Relaxed crystal structures

Fe2HfSe4 (C2/m), relaxed in r2SCAN+rVV10:
{"group": "C2/m", "cell": {"a": 25.15, "b": 3.327, "c": 3.364, "beta": 97.09}, "sites": [["Fe", "4i", 0.2812, 0, 0.2274], ["Hf", "2a", 0, 0, 0], ["Se", "4i", 0.1818, 0, 0.2281], ["Se", "4i", 0.4367, 0, 0.3968]]}

Fe2HfSe4 (C2/m), relaxed in r2SCAN+rVV10:
{"group": "C2/m", "cell": {"a": 14.168, "b": 3.757, "c": 6.777, "beta": 117.57}, "sites": [["Hf", "2a", 0, 0, 0], ["Fe", "4i", 0.6905, 0, 0.0216], ["Se", "4i", 0.8829, 0, 0.2286], ["Se", "4i", 0.6214, 0, 0.2843]]}

Fe2HfSe4 (P4122), relaxed in r2SCAN+rVV10:
{"group": "P4_122", "cell": {"a": 7.609, "c": 10.732}, "sites": [["Fe", "4a", 0, 0.252, 0], ["Hf", "4b", 0.5, 0.2443, 0], ["Fe", "4c", 0.2397, 0.2397, 0.375], ["Se", "8d", 0.2442, 0.0093, 0.9914], ["Se", "8d", 0.2481, 0.491, 0.9981]]}

Fe2HfSe4 (P2/m), relaxed in r2SCAN+rVV10:
{"group": "P2/m", "cell": {"a": 6.511, "b": 3.751, "c": 5.925, "beta": 90.2}, "sites": [["Fe", "1a", 0, 0, 0], ["Fe", "1c", 0, 0, 0.5], ["Hf", "1e", 0.5, 0.5, 0], ["Se", "2m", 0.333, 0, 0.2547], ["Se", "2n", 0.8381, 0.5, 0.2549]]}

Fe2HfSe4 (P-3m1), relaxed in r2SCAN+rVV10:
{"group": "P-3m1", "cell": {"a": 3.793, "c": 12.952}, "sites": [["Hf", "1a", 0, 0, 0], ["Se", "2d", "1/3", "2/3", 0.119], ["Se", "2d", "1/3", "2/3", 0.6362], ["Fe", "2d", "1/3", "2/3", 0.4423]]}

FeSe (P2/c), relaxed in r2SCAN+rVV10:
{"group": "P2/c", "cell": {"a": 6.674, "b": 3.927, "c": 6.52, "beta": 91.68}, "sites": [["Fe", "4g", 0.1136, 0.2296, 0.4109], ["Se", "4g", 0.2603, 0.2703, 0.0711]]}

Fe2HfSe4 (P-1), relaxed in r2SCAN+rVV10:
{"group": "P-1", "cell": {"a": 7.111, "b": 7.134, "c": 50.034, "alpha": 90.4, "beta": 93.27, "gamma": 115.54}, "sites": [["Fe", "2i", 0.1094, 0.1701, 0.2536], ["Fe", "2i", 0.1108, 0.1154, 0.8629], ["Fe", "2i", 0.1156, 0.0926, 0.7846], ["Fe", "2i", 0.1157, 0.1246, 0.9412], ["Fe", "2i", 0.124, 0.1291, 0.0195], ["Fe", "2i", 0.1296, 0.1487, 0.1762], ["Fe", "2i", 0.1307, 0.135, 0.0978], ["Fe", "2i", 0.3672, 0.3545, 0.8242], ["Fe", "2i", 0.3689, 0.3657, 0.9022], ["Fe", "2i", 0.3761, 0.3709, 0.9805], ["Fe", "2i", 0.3777, 0.3258, 0.7474], ["Fe", "2i", 0.3814, 0.4043, 0.2158], ["Fe", "2i", 0.3843, 0.3751, 0.0588], ["Fe", "2i", 0.3884, 0.3826, 0.1371], ["Hf", "2i", 0.0339, 0.0187, 0.5649], ["Hf", "2i", 0.1021, 0.0362, 0.6962], ["Hf", "2i", 0.1819, 0.2134, 0.3702], ["Hf", "2i", 0.2507, 0.2505, 0.4999], ["Hf", "2i", 0.3138, 0.2836, 0.6305], ["Hf", "2i", 0.3912, 0.4551, 0.3059], ["Hf", "2i", 0.4682, 0.4826, 0.4348], ["Se", "2i", 0.0003, 0.663, 0.7133], ["Se", "2i", 0.0001, 0.7549, 0.0203], ["Se", "2i", 0.004, 0.28, 0.2122], ["Se", "2i", 0.0071, 0.7613, 0.099], ["Se", "2i", 0.0074, 0.7761, 0.1782], ["Se", "2i", 0.0083, 0.2016, 0.7421], ["Se", "2i", 0.0079, 0.2499, 0.0579], ["Se", "2i", 0.0118, 0.2588, 0.1355], ["Se", "2i", 0.0738, 0.843, 0.3914], ["Se", "2i", 0.0768, 0.3532, 0.4134], ["Se", "2i", 0.1396, 0.8785, 0.5216], ["Se", "2i", 0.1431, 0.3896, 0.5435], ["Se", "2i", 0.2076, 0.9119, 0.6512], ["Se", "2i", 0.2166, 0.4192, 0.6744], ["Se", "2i", 0.2842, 0.0774, 0.3256], ["Se", "2i", 0.292, 0.5893, 0.3492], ["Se", "2i", 0.3564, 0.1103, 0.4566], ["Se", "2i", 0.3602, 0.621, 0.4784], ["Se", "2i", 0.4227, 0.1469, 0.5866], ["Se", "2i", 0.4279, 0.6575, 0.6086], ["Se", "2i", 0.4854, 0.3025, 0.2589], ["Se", "2i", 0.4878, 0.2426, 0.8644], ["Se", "2i", 0.4921, 0.2505, 0.9421], ["Se", "2i", 0.4931, 0.2221, 0.7885], ["Se", "2i", 0.4933, 0.7396, 0.901], ["Se", "2i", 0.4949, 0.7258, 0.8216], ["Se", "2i", 0.4983, 0.828, 0.2851], ["Se", "2i", 0.4999, 0.7452, 0.9797]]}

Fe2HfSe4 (P-1), relaxed in r2SCAN+rVV10:
{"group": "P-1", "cell": {"a": 6.78, "b": 7.593, "c": 43.9, "alpha": 87.26, "beta": 86.89, "gamma": 89.65}, "sites": [["Fe", "2i", 0.0045, 0.3448, 0.629], ["Fe", "2i", 0.0046, 0.8459, 0.629], ["Fe", "2i", 0.1375, 0.4022, 0.4098], ["Fe", "2i", 0.1372, 0.9022, 0.4099], ["Fe", "2i", 0.1696, 0.5947, 0.6652], ["Fe", "2i", 0.1729, 0.0964, 0.6648], ["Fe", "2i", 0.2768, 0.1582, 0.4456], ["Fe", "2i", 0.2769, 0.6582, 0.4455], ["Fe", "2i", 0.3178, 0.3467, 0.7016], ["Fe", "2i", 0.319, 0.8498, 0.7008], ["Fe", "2i", 0.4175, 0.3838, 0.4813], ["Fe", "2i", 0.4176, 0.8837, 0.4813], ["Fe", "2i", 0.4531, 0.5725, 0.7355], ["Fe", "2i", 0.4554, 0.064, 0.7367], ["Hf", "1a", 0, 0, 0], ["Hf", "1c", 0, 0.5, 0], ["Hf", "2i", 0.1339, 0.23, 0.0698], ["Hf", "2i", 0.1344, 0.7289, 0.0699], ["Hf", "2i", 0.2687, 0.9598, 0.1394], ["Hf", "2i", 0.2712, 0.4572, 0.1399], ["Hf", "2i", 0.391, 0.6888, 0.2092], ["Hf", "2i", 0.3938, 0.1811, 0.2107], ["Se", "2i", 0.0171, 0.1578, 0.3159], ["Se", "2i", 0.0172, 0.6598, 0.3157], ["Se", "2i", 0.0414, 0.0288, 0.8952], ["Se", "2i", 0.0407, 0.5291, 0.8953], ["Se", "2i", 0.0823, 0.411, 0.4649], ["Se", "2i", 0.0824, 0.9108, 0.4649], ["Se", "2i", 0.0889, 0.7, 0.1741], ["Se", "2i", 0.0908, 0.2003, 0.1744], ["Se", "2i", 0.1755, 0.2588, 0.9651], ["Se", "2i", 0.1758, 0.7587, 0.9651], ["Se", "2i", 0.1909, 0.5995, 0.6097], ["Se", "2i", 0.1921, 0.1, 0.6094], ["Se", "2i", 0.2161, 0.9279, 0.244], ["Se", "2i", 0.2238, 0.4314, 0.2449], ["Se", "2i", 0.2672, 0.8101, 0.7566], ["Se", "2i", 0.2758, 0.3129, 0.757], ["Se", "2i", 0.3103, 0.4885, 0.0349], ["Se", "2i", 0.3096, 0.9886, 0.035], ["Se", "2i", 0.323, 0.1558, 0.3903], ["Se", "2i", 0.3229, 0.656, 0.3902], ["Se", "2i", 0.3911, 0.362, 0.5369], ["Se", "2i", 0.3912, 0.8619, 0.5369], ["Se", "2i", 0.4235, 0.0511, 0.8249], ["Se", "2i", 0.4262, 0.5521, 0.8248], ["Se", "2i", 0.4442, 0.7187, 0.1049], ["Se", "2i", 0.4451, 0.2176, 0.1048], ["Se", "2i", 0.4918, 0.891, 0.3189], ["Se", "2i", 0.493, 0.39, 0.3196]]}

Fe2HfSe4 (C2/m), relaxed in r2SCAN+rVV10:
{"group": "C2/m", "cell": {"a": 13.602, "b": 3.697, "c": 6.518, "beta": 118.85}, "sites": [["Hf", "2a", 0, 0, 0], ["Fe", "4i", 0.7487, 0, 0.7044], ["Se", "4i", 0.118, 0, 0.4597], ["Se", "4i", 0.6354, 0, 0.9696]]}

Fe2HfSe4 (R-3m), relaxed in r2SCAN+rVV10:
{"group": "R-3m", "cell": {"a": 3.791, "c": 38.403}, "sites": [["Hf", "3a", 0, 0, 0], ["Se", "6c", 0, 0, 0.3735], ["Se", "6c", 0, 0, 0.2126], ["Fe", "6c", 0, 0, 0.1472]]}

HfSe2 (R-3m), no spin, relaxed in r2SCAN+rVV10:
{"group": "R-3m", "cell": {"a": 3.754, "c": 19.074}, "sites": [["Hf", "3a", 0, 0, 0], ["Se", "6c", 0, 0, 0.2517]]}

Fe2HfSe4 (C2/c), relaxed in HSE06+D3:
{"group": "C2/c", "cell": {"a": 24.965, "b": 7.692, "c": 6.634, "beta": 99.63}, "sites": [["Fe", "8f", 0.2163, 0.1134, 0.4091], ["Fe", "8f", 0.2163, 0.3673, 0.8731], ["Hf", "4e", 0, 0.125, 0.25], ["Hf", "4e", 0, 0.6252, 0.25], ["Se", "8f", 0.0612, 0.3753, 0.1221], ["Se", "8f", 0.0615, 0.1247, 0.6223], ["Se", "8f", 0.178, 0.1359, 0.042], ["Se", "8f", 0.1783, 0.3762, 0.5181]]}

Fe2HfSe4 (P-1), relaxed in r2SCAN+rVV10:
{"group": "P-1", "cell": {"a": 6.777, "b": 7.595, "c": 25.04, "alpha": 90.8, "beta": 90.47, "gamma": 90.83}, "sites": [["Fe", "2i", 0.0775, 0.3914, 0.3382], ["Fe", "2i", 0.0793, 0.8886, 0.3383], ["Fe", "2i", 0.0878, 0.8532, 0.7227], ["Fe", "2i", 0.0974, 0.3445, 0.7233], ["Fe", "2i", 0.2381, 0.635, 0.4046], ["Fe", "2i", 0.243, 0.1349, 0.4046], ["Fe", "2i", 0.4203, 0.8775, 0.4667], ["Fe", "2i", 0.4213, 0.3785, 0.4665], ["Hf", "2i", 0.2626, 0.1223, 0.8142], ["Hf", "2i", 0.2675, 0.6142, 0.8181], ["Hf", "2i", 0.4149, 0.8745, 0.9383], ["Hf", "2i", 0.4194, 0.3694, 0.9398], ["Se", "2i", 0.0803, 0.4047, 0.2413], ["Se", "2i", 0.091, 0.9041, 0.2414], ["Se", "2i", 0.0963, 0.3635, 0.8772], ["Se", "2i", 0.0957, 0.8612, 0.6261], ["Se", "2i", 0.0981, 0.864, 0.877], ["Se", "2i", 0.1008, 0.3599, 0.6267], ["Se", "2i", 0.2412, 0.6267, 0.5013], ["Se", "2i", 0.2422, 0.1274, 0.5012], ["Se", "2i", 0.2567, 0.1226, 0], ["Se", "2i", 0.257, 0.6215, 1], ["Se", "2i", 0.416, 0.378, 0.1213], ["Se", "2i", 0.4173, 0.3864, 0.3698], ["Se", "2i", 0.4182, 0.879, 0.1218], ["Se", "2i", 0.4182, 0.885, 0.37], ["Se", "2i", 0.4194, 0.8615, 0.7548], ["Se", "2i", 0.4307, 0.3661, 0.757]]}
